Relaxed structures: Au(111) on W2C(111) (ζ-Fe2N structure)

The metal film is strained to fit the substrate, and the learned potential PET-MAD placed it. DFT then relaxed the substrate's upper half and the film's two nearest planes, with the rest of the film rigid.

The substrate's slab alone (24 C and 48 W atoms), relaxed in r2SCAN+rVV10:
72
Lattice="-3.1639 6.9967 0 -10.8613 -6.9967 0 0 0 28.252" pbc="T T F"
C -10.298 -2.426 5.5
C -6.449 4.571 5.5
W -10.526 -0.291 5.623
W -3.513 -0.291 5.623
C -11.822 1.266 5.622
C -4.809 1.266 5.622
W -8.219 -2.286 5.773
W -4.371 4.711 5.773
W -12.291 -2.539 6.158
W -5.278 -2.539 6.158
C -6.747 -0.995 6.308
C -8.292 2.38 6.342
C -1.279 2.38 6.342
C -2.898 6.001 6.308
W -10.042 -4.396 6.373
W -6.193 2.601 6.373
W -7.2 -4.628 6.717
W -3.351 2.369 6.717
W -8.231 0.372 6.924
W -1.218 0.372 6.924
W -12.348 0.063 7.44
W -5.336 0.063 7.44
W -10.055 -1.857 7.73
W -3.042 -1.857 7.73
W -7.23 -2.066 8.267
W -3.382 4.931 8.267
W -12.014 -3.974 8.517
W -8.165 3.022 8.517
C -7.083 -4.141 8.732
C -8.666 -0.592 8.719
C -1.654 -0.592 8.719
C -3.234 2.855 8.732
W -9.164 -4.27 8.983
W -5.315 2.727 8.983
W -10.079 0.824 9.302
W -3.067 0.824 9.302
C -10.584 -2.795 9.532
C -12.166 0.703 9.532
C -5.153 0.703 9.532
C -6.735 4.201 9.532
W -11.092 -6.428 9.735
W -7.244 0.569 9.735
W -12.039 -1.366 10.059
W -5.026 -1.366 10.059
W -9.095 -1.7 10.5
W -5.246 5.297 10.5
W -6.893 -3.449 10.734
W -3.044 3.548 10.734
W -11.124 -3.794 11.275
W -7.276 3.202 11.275
W -12.011 1.277 11.576
W -4.998 1.277 11.576
C -10.945 -5.904 11.739
C -7.097 1.093 11.739
W -9.223 0.987 11.976
W -2.211 0.987 11.976
W -6.933 -0.985 12.229
W -3.084 6.012 12.229
W -11.148 -1.236 12.556
W -4.136 -1.236 12.556
C -9.039 -0.969 12.636
C -2.026 -0.969 12.636
C -7.456 -4.593 12.687
C -3.608 2.404 12.687
W -8.89 -3.049 12.847
W -5.041 3.947 12.847
W -5.98 -3.304 13.254
W -2.131 3.693 13.254
C -10.898 -3.098 13.54
C -7.05 3.899 13.54
W -10.783 -5.102 13.556
W -6.934 1.895 13.556

The strained film alone (52 Au atoms), relaxed in r2SCAN+rVV10:
52
Lattice="-3.1639 6.9967 0 -10.8613 -6.9967 0 0 0 28.252" pbc="T T F"
Au -9.585 -5.591 15.89
Au -11.637 -3.438 15.89
Au -8.644 -2.9 15.89
Au -5.651 -2.362 15.89
Au -10.696 -0.747 15.89
Au -7.703 -0.209 15.89
Au -4.71 0.329 15.89
Au -1.717 0.867 15.89
Au -9.755 1.944 15.89
Au -6.762 2.482 15.89
Au -3.769 3.02 15.89
Au -5.821 5.173 15.89
Au -2.828 5.711 15.89
Au -10.95 -6.626 18.216
Au -10.009 -3.935 18.216
Au -7.016 -3.397 18.216
Au -12.062 -1.782 18.216
Au -9.068 -1.244 18.216
Au -6.075 -0.706 18.216
Au -3.082 -0.167 18.216
Au -11.121 0.909 18.216
Au -8.127 1.447 18.216
Au -5.134 1.985 18.216
Au -2.141 2.524 18.216
Au -7.187 4.138 18.216
Au -4.193 4.676 18.216
Au -11.36 -4.977 20.499
Au -8.367 -4.439 20.499
Au -10.419 -2.286 20.499
Au -7.426 -1.748 20.499
Au -4.433 -1.21 20.499
Au -1.44 -0.671 20.499
Au -12.472 -0.133 20.499
Au -9.478 0.405 20.499
Au -6.485 0.943 20.499
Au -3.492 1.481 20.499
Au -8.537 3.096 20.499
Au -5.544 3.634 20.499
Au -2.551 4.172 20.499
Au -9.678 -5.515 22.866
Au -11.73 -3.362 22.866
Au -8.737 -2.824 22.866
Au -5.744 -2.286 22.866
Au -2.751 -1.748 22.866
Au -10.79 -0.671 22.866
Au -7.796 -0.133 22.866
Au -4.803 0.405 22.866
Au -1.81 0.943 22.866
Au -9.849 2.02 22.866
Au -6.856 2.558 22.866
Au -3.862 3.096 22.866
Au -2.922 5.787 22.866
